Relaxed crystal structures

Sr2SbBr (R-3m), relaxed in r2SCAN+rVV10:
{"group": "R-3m", "cell": {"a": 4.779, "c": 21.899}, "sites": [["Sr", "6c", 0, 0, 0.2569], ["Sb", "3a", 0, 0, 0], ["Br", "3b", 0, 0, 0.5]]}

Pb2SeS (R-3m), relaxed in r2SCANh:
{"group": "R-3m", "cell": {"a": 4.295, "c": 21.036}, "sites": [["Pb", "6c", 0, 0, 0.247], ["Se", "3a", 0, 0, 0], ["S", "3b", 0, 0, 0.5]]}
